Relaxed structures from a DFT study of Sc substituting for Al at the Σ5 (310)[001] symmetric tilt grain boundary in L12 Al3Sc

They can include metastable forms and reference structures, such as a clean host or a free molecule. Learned potentials proposed many of the starting structures, and made any amorphous part.

A slab (Al131Sc45), relaxed in r2SCAN with the first 24 atoms held:
176
Lattice="8.1732 0 0 4.0866 12.923 0 0 0 42.1" pbc="T T F"
Al 3.065 2.261 19.645
Al 7.152 2.261 19.645
Al 3.065 8.894 19.55
Al 7.152 8.894 19.55
Sc 5.108 10.706 20.662
Sc 9.195 10.706 20.662
Al 7.152 12.741 20.888
Al 11.238 12.741 20.888
Sc 5.108 3.992 20.997
Sc 9.195 3.992 20.997
Al 3.065 6.126 21.046
Al 7.152 6.126 21.046
Al 3.065 8.679 22.084
Al 7.152 8.679 22.084
Al 3.065 2.187 22.296
Al 7.152 2.187 22.296
Al 5.108 6.667 22.637
Al 9.195 6.667 22.637
Al 1.022 0.276 22.675
Al 5.108 0.276 22.675
Al 3.065 4.716 23.289
Al 7.152 4.716 23.289
Sc 7.152 11.261 23.374
Sc 11.238 11.261 23.374
Al 5.107 6.599 6.5
Al 9.196 6.682 6.474
Sc 3.185 8.772 6.565
Sc 7.031 8.769 6.566
Al 5.106 4.221 7.505
Al 9.194 4.268 7.498
Al 5.112 10.789 7.504
Sc 9.194 10.875 7.47
Al 3.057 6.259 8.161
Al 7.162 6.258 8.159
Al 7.098 12.572 8.173
Al 11.294 12.568 8.172
Sc 5.11 1.627 8.672
Sc 1.022 1.667 8.662
Al 9.196 8.259 8.694
Al 5.106 8.214 8.754
Al 3.059 3.631 9.319
Al 7.156 3.631 9.315
Al 7.154 10.041 9.352
Al 11.238 10.041 9.35
Al 5.109 11.986 10.047
Sc 5.109 5.581 10.145
Sc 9.196 5.625 10.134
Al 9.197 11.994 10.05
Al 3.054 1.039 10.65
Al 7.164 1.037 10.65
Al 3.071 7.527 10.718
Al 7.149 7.528 10.72
Al 1.023 2.976 11.313
Al 5.11 2.972 11.319
Sc 5.109 9.425 11.427
Sc 9.196 9.429 11.412
Al 3.064 4.897 12.017
Al 7.155 4.897 12.017
Al 7.152 11.369 11.995
Al 11.24 11.368 11.994
Sc 1.023 0.387 12.639
Sc 5.109 0.378 12.606
Al 5.109 6.85 12.697
Al 9.196 6.852 12.698
Al 3.066 2.328 13.275
Al 7.153 2.327 13.275
Al 3.064 8.791 13.344
Al 7.152 8.791 13.344
Sc 5.109 4.264 13.97
Sc 9.196 4.258 13.968
Al 5.11 10.729 13.965
Al 9.196 10.731 13.968
Al 3.065 6.204 14.62
Al 7.153 6.204 14.62
Al 7.156 12.663 14.576
Al 11.236 12.663 14.576
Al 1.023 1.683 15.22
Al 5.109 1.678 15.215
Sc 5.109 8.146 15.289
Sc 9.196 8.145 15.288
Al 3.065 3.634 15.902
Al 7.153 3.633 15.902
Al 7.154 10.086 15.923
Al 11.238 10.086 15.924
Sc 5.109 12.037 16.525
Sc 9.195 12.038 16.534
Al 5.109 5.568 16.606
Al 9.196 5.568 16.607
Al 3.065 1.03 17.154
Al 7.151 1.031 17.154
Al 3.065 7.462 17.226
Al 7.152 7.462 17.226
Sc 1.022 2.966 17.766
Sc 5.109 2.968 17.765
Al 5.109 9.493 17.875
Al 9.195 9.493 17.876
Al 7.152 11.411 18.507
Al 11.24 11.411 18.507
Al 3.066 4.866 18.621
Al 7.152 4.866 18.622
Al 1.022 0.452 19.177
Al 5.109 0.452 19.177
Sc 5.109 6.909 19.224
Sc 9.195 6.909 19.226
Al 1.021 2.923 23.929
Al 5.107 2.923 23.929
Al 5.109 9.308 23.863
Al 9.196 9.308 23.863
Sc 3.065 7.353 24.644
Sc 7.151 7.353 24.644
Al 3.065 0.915 24.686
Al 7.15 0.915 24.686
Al 5.108 5.429 25.287
Al 9.194 5.429 25.287
Al 5.109 11.903 25.281
Al 9.196 11.904 25.281
Al 7.152 9.945 25.919
Al 11.239 9.945 25.919
Sc 3.063 3.515 25.958
Sc 7.15 3.515 25.958
Al 1.021 1.564 26.586
Al 5.107 1.564 26.587
Al 5.108 8.012 26.575
Al 9.195 8.011 26.575
Al 3.063 6.079 27.248
Al 7.15 6.079 27.248
Sc 7.152 12.54 27.221
Sc 11.239 12.54 27.221
Al 5.107 4.145 27.903
Al 9.193 4.145 27.903
Al 5.108 10.597 27.869
Al 9.194 10.597 27.869
Al 3.064 2.207 28.544
Al 7.15 2.207 28.544
Sc 3.065 8.654 28.532
Sc 7.151 8.654 28.532
Al 1.022 0.276 29.169
Al 5.109 0.276 29.169
Al 5.108 6.726 29.18
Al 9.194 6.726 29.18
Al 7.152 11.249 29.812
Al 11.238 11.249 29.812
Sc 3.064 4.79 29.866
Sc 7.151 4.79 29.866
Al 1.022 2.849 30.498
Al 5.109 2.849 30.498
Al 5.108 9.3 30.469
Al 9.194 9.3 30.469
Sc 3.065 0.906 31.114
Sc 7.151 0.907 31.114
Al 3.064 7.375 31.181
Al 7.151 7.375 31.181
Al 5.109 11.906 31.743
Al 9.195 11.906 31.743
Al 5.108 5.421 31.833
Al 9.195 5.421 31.834
Sc 7.152 9.972 32.369
Sc 11.239 9.972 32.369
Al 3.064 3.47 32.478
Al 7.151 3.47 32.478
Al 1.022 1.519 33.117
Al 5.108 1.519 33.117
Al 5.107 8.033 33.089
Al 9.194 8.033 33.089
Sc 3.064 6.074 33.778
Sc 7.151 6.074 33.778
Al 7.151 12.475 33.856
Al 11.238 12.476 33.856
Al 5.108 4.101 34.296
Al 9.194 4.101 34.296
Al 5.11 10.724 34.255
Al 9.197 10.724 34.255
Sc 3.064 2.187 35.084
Sc 7.151 2.187 35.084
Al 1.02 0.211 35.592
Al 5.106 0.211 35.592

A slab (Al131Sc45), relaxed in r2SCAN with the first 24 atoms held:
176
Lattice="8.1732 0 0 4.0866 12.923 0 0 0 42.1" pbc="T T F"
Al 3.065 2.261 19.645
Al 7.152 2.261 19.645
Al 3.065 8.894 19.55
Al 7.152 8.894 19.55
Sc 5.108 10.706 20.662
Sc 9.195 10.706 20.662
Al 7.152 12.741 20.888
Al 11.238 12.741 20.888
Sc 5.108 3.992 20.997
Sc 9.195 3.992 20.997
Al 3.065 6.126 21.046
Al 7.152 6.126 21.046
Al 3.065 8.679 22.084
Al 7.152 8.679 22.084
Al 3.065 2.187 22.296
Al 7.152 2.187 22.296
Al 5.108 6.667 22.637
Al 9.195 6.667 22.637
Al 1.022 0.276 22.675
Al 5.108 0.276 22.675
Al 3.065 4.716 23.289
Al 7.152 4.716 23.289
Sc 7.152 11.261 23.374
Sc 11.238 11.261 23.374
Al 5.108 6.751 6.495
Al 9.195 6.751 6.495
Sc 3.064 8.953 6.647
Sc 7.151 8.953 6.647
Al 5.105 4.302 7.475
Al 9.191 4.302 7.476
Al 5.11 10.809 7.559
Al 9.197 10.807 7.561
Al 7.153 12.479 8.048
Al 11.239 12.479 8.048
Al 3.066 6.317 8.169
Al 7.153 6.317 8.169
Sc 1.024 1.639 8.607
Sc 5.111 1.64 8.607
Al 5.105 8.258 8.775
Al 9.192 8.258 8.775
Al 3.063 3.641 9.277
Al 7.15 3.641 9.277
Al 7.153 10.038 9.412
Al 11.239 10.038 9.412
Al 5.109 11.982 10.046
Al 9.195 11.982 10.046
Sc 5.108 5.612 10.134
Sc 9.195 5.612 10.134
Al 3.065 1.013 10.6
Al 7.152 1.013 10.6
Al 3.066 7.52 10.752
Al 7.153 7.52 10.752
Al 1.024 2.969 11.285
Al 5.111 2.97 11.285
Sc 5.109 9.421 11.467
Sc 9.196 9.421 11.467
Al 3.066 4.886 12.008
Al 7.153 4.886 12.008
Al 7.153 11.375 11.991
Al 11.239 11.375 11.991
Sc 1.023 0.383 12.596
Sc 5.109 0.383 12.596
Al 5.11 6.839 12.707
Al 9.196 6.839 12.707
Al 3.066 2.325 13.254
Al 7.153 2.325 13.254
Al 3.065 8.788 13.364
Al 7.151 8.788 13.364
Sc 5.109 4.253 13.964
Sc 9.196 4.254 13.964
Al 5.11 10.739 13.974
Al 9.196 10.739 13.974
Al 3.066 6.197 14.622
Al 7.153 6.197 14.622
Al 7.153 12.671 14.57
Al 11.24 12.671 14.57
Al 1.022 1.681 15.208
Al 5.109 1.681 15.208
Sc 5.109 8.146 15.291
Sc 9.196 8.146 15.291
Al 3.066 3.628 15.897
Al 7.152 3.628 15.897
Al 7.152 10.089 15.929
Al 11.239 10.089 15.929
Sc 5.109 12.041 16.53
Sc 9.196 12.041 16.53
Al 5.109 5.565 16.607
Al 9.195 5.565 16.607
Al 3.065 1.032 17.149
Al 7.152 1.032 17.149
Al 3.065 7.459 17.227
Al 7.152 7.459 17.228
Sc 1.022 2.965 17.763
Sc 5.109 2.965 17.763
Al 5.109 9.494 17.878
Al 9.196 9.494 17.878
Al 7.153 11.413 18.507
Al 11.239 11.413 18.507
Al 3.066 4.864 18.62
Al 7.153 4.864 18.62
Al 1.022 0.453 19.177
Al 5.109 0.453 19.176
Sc 5.109 6.909 19.226
Sc 9.195 6.909 19.226
Al 1.021 2.921 23.93
Al 5.107 2.922 23.929
Al 5.109 9.308 23.863
Al 9.196 9.309 23.863
Sc 3.065 7.356 24.642
Sc 7.152 7.356 24.642
Al 3.066 0.915 24.689
Al 7.149 0.915 24.689
Al 5.108 5.43 25.283
Al 9.195 5.429 25.283
Al 5.109 11.906 25.284
Al 9.196 11.905 25.284
Al 7.151 9.949 25.92
Al 11.24 9.949 25.92
Sc 3.063 3.514 25.957
Sc 7.15 3.514 25.957
Al 1.021 1.561 26.591
Al 5.107 1.562 26.597
Al 5.108 8.015 26.572
Al 9.195 8.017 26.572
Al 3.063 6.08 27.241
Al 7.151 6.081 27.241
Sc 7.153 12.541 27.229
Sc 11.237 12.541 27.229
Al 5.107 4.145 27.897
Al 9.194 4.142 27.9
Al 5.108 10.601 27.877
Al 9.195 10.601 27.869
Al 3.063 2.204 28.547
Al 7.151 2.203 28.547
Sc 3.065 8.662 28.526
Sc 7.152 8.662 28.526
Al 1.022 0.275 29.186
Al 5.108 0.269 29.189
Al 5.107 6.73 29.171
Al 9.194 6.73 29.173
Sc 7.152 4.789 29.85
Al 7.162 11.254 29.833
Al 11.228 11.254 29.834
Sc 3.064 4.789 29.851
Al 1.022 2.846 30.498
Al 5.109 2.852 30.493
Al 5.108 9.313 30.46
Al 9.195 9.321 30.465
Sc 3.073 0.911 31.128
Sc 7.143 0.911 31.129
Al 3.078 7.373 31.15
Al 7.138 7.373 31.151
Al 5.109 5.433 31.814
Al 9.195 5.44 31.815
Al 5.109 11.92 31.78
Al 9.195 11.888 31.89
Sc 7.138 9.963 32.374
Sc 11.253 9.962 32.375
Al 3.065 3.493 32.466
Al 7.152 3.492 32.466
Al 9.194 8.004 32.998
Al 1.022 1.512 33.124
Al 5.108 1.568 33.116
Al 5.108 8.043 33.095
Sc 3.071 6.104 33.76
Sc 7.145 6.104 33.76
Al 7.178 12.483 33.863
Al 11.211 12.481 33.867
Al 5.108 4.14 34.286
Al 9.194 4.134 34.278
Al 5.112 10.711 34.306
Sc 9.191 10.448 34.687
Sc 3.054 2.243 35.074
Sc 7.162 2.243 35.073
Al 1.02 0.243 35.59
Al 5.107 0.292 35.564

A slab (Al131Sc45), relaxed in r2SCAN with the first 24 atoms held:
176
Lattice="8.1732 0 0 4.0866 12.923 0 0 0 42.1" pbc="T T F"
Al 3.065 2.261 19.645
Al 7.152 2.261 19.645
Al 3.065 8.894 19.55
Al 7.152 8.894 19.55
Sc 5.108 10.706 20.662
Sc 9.195 10.706 20.662
Al 7.152 12.741 20.888
Al 11.238 12.741 20.888
Sc 5.108 3.992 20.997
Sc 9.195 3.992 20.997
Al 3.065 6.126 21.046
Al 7.152 6.126 21.046
Al 3.065 8.679 22.084
Al 7.152 8.679 22.084
Al 3.065 2.187 22.296
Al 7.152 2.187 22.296
Al 5.108 6.667 22.637
Al 9.195 6.667 22.637
Al 1.022 0.276 22.675
Al 5.108 0.276 22.675
Al 3.065 4.716 23.289
Al 7.152 4.716 23.289
Sc 7.152 11.261 23.374
Sc 11.238 11.261 23.374
Al 5.096 6.72 6.479
Al 9.208 6.72 6.481
Sc 3.065 8.931 6.635
Sc 7.151 8.865 6.614
Al 5.063 4.289 7.466
Al 9.232 4.288 7.465
Al 5.141 10.673 7.594
Al 9.165 10.673 7.593
Sc 11.239 12.559 7.717
Al 7.153 12.48 8.004
Al 7.152 6.307 8.149
Al 3.067 6.326 8.177
Sc 1.177 1.73 8.701
Sc 4.955 1.728 8.703
Al 5.12 8.215 8.773
Al 9.182 8.215 8.772
Al 7.151 3.616 9.23
Al 3.064 3.72 9.367
Al 7.153 10.042 9.408
Al 11.239 10.084 9.368
Al 5.054 12.013 9.972
Al 9.25 12.011 9.972
Sc 5.121 5.603 10.137
Sc 9.183 5.604 10.136
Al 7.153 0.993 10.491
Al 3.066 0.991 10.676
Al 3.066 7.539 10.728
Al 7.153 7.518 10.735
Al 1.008 2.972 11.318
Al 5.124 2.971 11.319
Sc 5.115 9.425 11.452
Sc 9.19 9.424 11.452
Al 3.066 4.899 12.02
Al 7.152 4.893 12.021
Al 7.152 11.379 11.975
Al 11.239 11.374 11.96
Sc 1.012 0.374 12.597
Sc 5.12 0.374 12.597
Al 5.107 6.845 12.703
Al 9.198 6.845 12.703
Al 3.066 2.319 13.268
Al 7.153 2.321 13.258
Al 3.064 8.794 13.354
Al 7.152 8.788 13.355
Sc 5.111 4.256 13.971
Sc 9.193 4.256 13.971
Al 5.111 10.737 13.967
Al 9.196 10.737 13.967
Al 3.065 6.202 14.621
Al 7.152 6.2 14.621
Al 7.152 12.668 14.57
Al 11.24 12.665 14.566
Al 1.024 1.677 15.211
Al 5.107 1.677 15.211
Sc 5.108 8.147 15.289
Sc 9.197 8.147 15.289
Al 3.065 3.625 15.897
Al 7.152 3.626 15.898
Al 7.152 10.09 15.923
Al 11.239 10.089 15.926
Sc 5.108 12.039 16.528
Sc 9.197 12.039 16.529
Al 5.111 5.566 16.607
Al 9.193 5.565 16.607
Al 3.065 1.029 17.149
Al 7.152 1.03 17.149
Al 3.065 7.461 17.228
Al 7.151 7.462 17.227
Sc 1.023 2.965 17.765
Sc 5.108 2.965 17.765
Al 5.108 9.495 17.876
Al 9.196 9.495 17.876
Al 7.153 11.412 18.506
Al 11.24 11.412 18.507
Al 3.066 4.865 18.622
Al 7.152 4.864 18.622
Al 1.022 0.452 19.176
Al 5.109 0.452 19.176
Sc 5.109 6.909 19.226
Sc 9.195 6.909 19.225
Al 1.021 2.922 23.929
Al 5.107 2.922 23.929
Al 5.109 9.308 23.863
Al 9.196 9.307 23.864
Sc 3.065 7.353 24.644
Sc 7.151 7.353 24.644
Al 3.064 0.915 24.686
Al 7.151 0.915 24.686
Al 5.107 5.429 25.287
Al 9.194 5.429 25.287
Al 5.109 11.903 25.281
Al 9.196 11.903 25.281
Al 7.152 9.945 25.919
Al 11.239 9.945 25.919
Sc 3.063 3.515 25.958
Sc 7.15 3.515 25.958
Al 1.021 1.564 26.587
Al 5.107 1.564 26.587
Al 5.108 8.011 26.575
Al 9.195 8.011 26.575
Al 3.063 6.078 27.248
Al 7.15 6.078 27.248
Sc 7.152 12.54 27.221
Sc 11.238 12.54 27.221
Al 5.107 4.145 27.903
Al 9.194 4.145 27.903
Al 5.108 10.596 27.869
Al 9.194 10.596 27.869
Al 3.064 2.207 28.544
Al 7.15 2.207 28.544
Sc 3.065 8.653 28.532
Sc 7.151 8.653 28.532
Al 1.022 0.276 29.169
Al 5.109 0.276 29.169
Al 5.108 6.726 29.18
Al 9.194 6.726 29.18
Al 7.152 11.249 29.812
Al 11.239 11.249 29.812
Sc 3.064 4.79 29.866
Sc 7.151 4.79 29.866
Al 1.022 2.848 30.498
Al 5.108 2.848 30.498
Al 5.108 9.3 30.469
Al 9.194 9.3 30.469
Sc 3.065 0.906 31.114
Sc 7.151 0.906 31.114
Al 3.064 7.375 31.181
Al 7.151 7.375 31.181
Al 5.109 11.905 31.743
Al 9.195 11.905 31.743
Al 5.108 5.42 31.833
Al 9.195 5.42 31.833
Sc 7.152 9.972 32.369
Sc 11.239 9.972 32.369
Al 3.064 3.47 32.478
Al 7.15 3.47 32.478
Al 1.022 1.518 33.117
Al 5.108 1.518 33.117
Al 5.107 8.032 33.09
Al 9.193 8.032 33.089
Sc 3.064 6.074 33.779
Sc 7.151 6.074 33.778
Al 7.151 12.475 33.856
Al 11.238 12.475 33.856
Al 5.108 4.1 34.296
Al 9.194 4.1 34.296
Al 5.11 10.723 34.255
Al 9.197 10.723 34.255
Sc 3.064 2.186 35.084
Sc 7.151 2.186 35.084
Al 1.019 0.211 35.593
Al 5.106 0.211 35.593

A slab (Al131Sc45), relaxed in r2SCAN with the first 24 atoms held:
176
Lattice="8.1732 0 0 4.0866 12.923 0 0 0 42.1" pbc="T T F"
Al 3.065 2.261 19.645
Al 7.152 2.261 19.645
Al 3.065 8.894 19.55
Al 7.152 8.894 19.55
Sc 5.108 10.706 20.662
Sc 9.195 10.706 20.662
Al 7.152 12.741 20.888
Al 11.238 12.741 20.888
Sc 5.108 3.992 20.997
Sc 9.195 3.992 20.997
Al 3.065 6.126 21.046
Al 7.152 6.126 21.046
Al 3.065 8.679 22.084
Al 7.152 8.679 22.084
Al 3.065 2.187 22.296
Al 7.152 2.187 22.296
Al 5.108 6.667 22.637
Al 9.195 6.667 22.637
Al 1.022 0.276 22.675
Al 5.108 0.276 22.675
Al 3.065 4.716 23.289
Al 7.152 4.716 23.289
Sc 7.152 11.261 23.374
Sc 11.238 11.261 23.374
Al 9.198 6.622 6.371
Al 5.106 6.693 6.449
Sc 3.192 8.944 6.595
Sc 7.024 8.939 6.593
Al 9.196 4.282 7.434
Al 5.106 4.28 7.481
Al 5.111 10.861 7.527
Al 9.197 10.934 7.531
Al 3.081 6.265 8.128
Al 7.137 6.271 8.126
Al 7.106 12.534 8.064
Al 11.286 12.534 8.061
Sc 5.109 1.606 8.609
Sc 1.022 1.661 8.644
Sc 9.197 8.274 8.656
Al 5.106 8.226 8.766
Al 3.077 3.628 9.278
Al 7.137 3.628 9.278
Al 7.116 10.068 9.386
Al 11.277 10.069 9.385
Al 9.195 11.957 10.047
Sc 5.109 5.589 10.146
Sc 9.195 5.566 10.133
Al 5.108 11.975 10.056
Al 3.065 1.014 10.611
Al 7.153 1.014 10.613
Al 3.055 7.519 10.719
Al 7.165 7.521 10.72
Al 1.021 2.961 11.291
Al 5.111 2.958 11.285
Sc 5.109 9.415 11.475
Sc 9.197 9.433 11.478
Al 3.07 4.892 12.011
Al 7.15 4.892 12.01
Al 7.141 11.373 11.995
Al 11.251 11.374 11.994
Sc 1.023 0.388 12.602
Sc 5.109 0.377 12.589
Al 5.11 6.838 12.701
Al 9.196 6.839 12.699
Al 3.067 2.323 13.258
Al 7.151 2.323 13.258
Al 3.069 8.781 13.355
Al 7.148 8.78 13.354
Sc 5.109 4.257 13.962
Sc 9.196 4.253 13.961
Al 5.11 10.739 13.975
Al 9.197 10.74 13.981
Al 3.067 6.194 14.626
Al 7.152 6.194 14.625
Al 7.155 12.67 14.571
Al 11.237 12.671 14.572
Al 1.022 1.68 15.211
Al 5.109 1.679 15.21
Sc 5.11 8.144 15.287
Sc 9.196 8.145 15.288
Al 3.067 3.628 15.896
Al 7.152 3.628 15.896
Al 7.154 10.089 15.927
Al 11.238 10.089 15.927
Sc 5.11 12.041 16.528
Sc 9.196 12.041 16.534
Al 5.108 5.564 16.606
Al 9.196 5.564 16.606
Al 3.065 1.032 17.148
Al 7.152 1.032 17.148
Al 3.066 7.46 17.225
Al 7.152 7.46 17.226
Sc 1.022 2.965 17.762
Sc 5.109 2.965 17.764
Al 5.109 9.493 17.876
Al 9.196 9.494 17.877
Al 7.153 11.412 18.507
Al 11.24 11.412 18.507
Al 3.066 4.864 18.62
Al 7.152 4.864 18.621
Al 1.022 0.452 19.176
Al 5.109 0.453 19.177
Sc 5.109 6.909 19.228
Sc 9.195 6.909 19.225
Al 1.021 2.923 23.929
Al 5.107 2.923 23.93
Al 5.109 9.308 23.863
Al 9.196 9.308 23.864
Sc 3.065 7.354 24.644
Sc 7.152 7.354 24.644
Al 3.065 0.916 24.686
Al 7.15 0.916 24.686
Al 5.108 5.43 25.287
Al 9.194 5.43 25.287
Al 5.109 11.904 25.281
Al 9.196 11.904 25.281
Al 7.152 9.946 25.919
Al 11.239 9.946 25.919
Sc 3.063 3.516 25.959
Sc 7.15 3.516 25.958
Al 1.021 1.565 26.587
Al 5.107 1.565 26.587
Al 5.108 8.013 26.576
Al 9.195 8.013 26.576
Al 3.064 6.08 27.248
Al 7.15 6.08 27.248
Sc 7.152 12.542 27.222
Sc 11.239 12.542 27.222
Al 5.107 4.147 27.904
Al 9.194 4.147 27.904
Al 5.108 10.598 27.869
Al 9.195 10.598 27.869
Al 3.064 2.209 28.545
Al 7.151 2.209 28.545
Sc 3.065 8.655 28.533
Sc 7.152 8.656 28.533
Al 1.022 0.278 29.17
Al 5.109 0.278 29.17
Al 5.108 6.728 29.181
Al 9.195 6.728 29.181
Al 7.152 11.251 29.813
Al 11.239 11.251 29.813
Sc 3.065 4.792 29.867
Sc 7.151 4.792 29.867
Al 1.022 2.851 30.499
Al 5.109 2.851 30.499
Al 5.108 9.302 30.47
Al 9.195 9.302 30.47
Sc 3.065 0.909 31.115
Sc 7.152 0.909 31.115
Al 3.065 7.377 31.182
Al 7.151 7.377 31.182
Al 5.109 11.908 31.744
Al 9.196 11.908 31.744
Al 5.109 5.423 31.835
Al 9.195 5.423 31.834
Sc 7.152 9.975 32.37
Sc 11.239 9.975 32.37
Al 3.064 3.473 32.479
Al 7.151 3.473 32.479
Al 1.022 1.522 33.118
Al 5.109 1.522 33.118
Al 5.107 8.036 33.09
Al 9.194 8.036 33.09
Sc 3.065 6.077 33.779
Sc 7.151 6.077 33.779
Al 7.152 12.478 33.858
Al 11.239 12.478 33.858
Al 5.108 4.104 34.297
Al 9.195 4.104 34.297
Al 5.111 10.726 34.256
Al 9.197 10.726 34.256
Sc 3.065 2.19 35.085
Sc 7.151 2.19 35.085
Al 1.02 0.214 35.594
Al 5.107 0.214 35.594

A slab (Al131Sc45), relaxed in r2SCAN with the first 24 atoms held:
176
Lattice="8.1732 0 0 4.0866 12.923 0 0 0 42.1" pbc="T T F"
Al 3.065 2.261 19.645
Al 7.152 2.261 19.645
Al 3.065 8.894 19.55
Al 7.152 8.894 19.55
Sc 5.108 10.706 20.662
Sc 9.195 10.706 20.662
Al 7.152 12.741 20.888
Al 11.238 12.741 20.888
Sc 5.108 3.992 20.997
Sc 9.195 3.992 20.997
Al 3.065 6.126 21.046
Al 7.152 6.126 21.046
Al 3.065 8.679 22.084
Al 7.152 8.679 22.084
Al 3.065 2.187 22.296
Al 7.152 2.187 22.296
Al 5.108 6.667 22.637
Al 9.195 6.667 22.637
Al 1.022 0.276 22.675
Al 5.108 0.276 22.675
Al 3.065 4.716 23.289
Al 7.152 4.716 23.289
Sc 7.152 11.261 23.374
Sc 11.238 11.261 23.374
Al 5.16 6.873 6.448
Al 9.146 6.87 6.449
Sc 7.153 9.072 6.618
Sc 3.068 9.017 6.653
Al 5.282 4.393 7.407
Al 9.025 4.391 7.407
Al 5.14 10.879 7.564
Al 9.168 10.879 7.563
Al 11.241 12.411 8.021
Al 3.068 6.355 8.086
Al 7.153 6.389 8.123
Al 7.155 12.579 8.075
Sc 0.857 1.588 8.56
Sc 5.279 1.59 8.559
Al 5.098 8.314 8.762
Al 9.207 8.315 8.761
Sc 3.067 3.608 9.065
Al 7.153 3.683 9.362
Al 7.155 10.081 9.417
Al 11.241 10.053 9.425
Sc 5.133 5.679 10.114
Sc 9.175 5.681 10.113
Al 5.117 11.993 10.068
Al 9.19 11.993 10.067
Al 3.068 1.034 10.559
Al 7.154 1.018 10.658
Al 3.068 7.549 10.733
Al 7.154 7.565 10.738
Al 1.056 2.981 11.255
Al 5.08 2.98 11.255
Sc 5.111 9.435 11.468
Sc 9.198 9.435 11.468
Al 3.066 4.882 11.961
Al 7.154 4.897 12.005
Al 7.154 11.395 11.982
Al 11.24 11.383 12.013
Sc 1.022 0.39 12.615
Sc 5.112 0.39 12.615
Al 5.106 6.85 12.7
Al 9.203 6.85 12.699
Al 3.067 2.335 13.237
Al 7.154 2.343 13.242
Al 3.066 8.798 13.365
Al 7.153 8.8 13.363
Sc 5.109 4.261 13.96
Sc 9.197 4.261 13.96
Al 5.111 10.745 13.979
Al 9.198 10.745 13.978
Al 3.067 6.202 14.61
Al 7.154 6.203 14.618
Al 7.153 12.68 14.576
Al 11.24 12.675 14.581
Al 1.019 1.688 15.212
Al 5.112 1.689 15.211
Sc 5.111 8.147 15.29
Sc 9.196 8.147 15.29
Al 3.066 3.633 15.892
Al 7.153 3.634 15.895
Al 7.153 10.094 15.93
Al 11.24 10.095 15.927
Sc 5.11 12.045 16.534
Sc 9.195 12.046 16.534
Al 5.11 5.568 16.605
Al 9.195 5.568 16.605
Al 3.065 1.037 17.149
Al 7.152 1.036 17.151
Al 3.066 7.462 17.227
Al 7.152 7.46 17.227
Sc 1.023 2.97 17.765
Sc 5.108 2.97 17.765
Al 5.108 9.496 17.877
Al 9.196 9.496 17.877
Al 7.153 11.415 18.509
Al 11.239 11.415 18.509
Al 3.066 4.868 18.62
Al 7.152 4.867 18.619
Al 1.023 0.455 19.178
Al 5.108 0.455 19.178
Sc 5.109 6.911 19.227
Sc 9.196 6.911 19.227
Al 1.021 2.923 23.929
Al 5.107 2.923 23.929
Al 5.109 9.308 23.864
Al 9.196 9.308 23.864
Sc 3.065 7.354 24.644
Sc 7.152 7.354 24.644
Al 3.064 0.916 24.686
Al 7.151 0.916 24.686
Al 5.108 5.43 25.287
Al 9.195 5.43 25.287
Al 5.109 11.905 25.281
Al 9.196 11.905 25.281
Al 7.152 9.947 25.919
Al 11.239 9.947 25.919
Sc 3.064 3.517 25.958
Sc 7.15 3.517 25.958
Al 1.021 1.566 26.587
Al 5.107 1.566 26.587
Al 5.109 8.014 26.576
Al 9.195 8.014 26.576
Al 3.064 6.08 27.248
Al 7.151 6.081 27.248
Sc 7.152 12.543 27.221
Sc 11.239 12.543 27.221
Al 5.107 4.148 27.904
Al 9.194 4.148 27.904
Al 5.108 10.599 27.869
Al 9.195 10.599 27.869
Al 3.064 2.21 28.544
Al 7.151 2.21 28.544
Sc 3.065 8.656 28.533
Sc 7.152 8.656 28.533
Al 1.022 0.279 29.17
Al 5.109 0.279 29.17
Al 5.108 6.729 29.181
Al 9.195 6.729 29.181
Al 7.152 11.252 29.813
Al 11.239 11.252 29.813
Sc 3.065 4.793 29.867
Sc 7.151 4.793 29.867
Al 1.022 2.852 30.499
Al 5.109 2.852 30.499
Al 5.108 9.303 30.47
Al 9.195 9.303 30.47
Sc 3.065 0.91 31.115
Sc 7.152 0.91 31.115
Al 3.065 7.378 31.182
Al 7.151 7.378 31.182
Al 5.109 11.909 31.744
Al 9.196 11.909 31.744
Al 5.109 5.424 31.834
Al 9.195 5.424 31.834
Sc 7.153 9.976 32.37
Sc 11.239 9.976 32.37
Al 3.064 3.474 32.478
Al 7.151 3.474 32.478
Al 1.022 1.523 33.117
Al 5.109 1.523 33.118
Al 5.107 8.037 33.09
Al 9.194 8.037 33.09
Sc 3.065 6.078 33.779
Sc 7.151 6.078 33.779
Al 7.152 12.479 33.857
Al 11.239 12.479 33.857
Al 5.108 4.105 34.297
Al 9.195 4.105 34.297
Al 5.111 10.728 34.256
Al 9.197 10.728 34.256
Sc 3.065 2.191 35.085
Sc 7.151 2.191 35.085
Al 1.02 0.215 35.593
Al 5.107 0.215 35.593
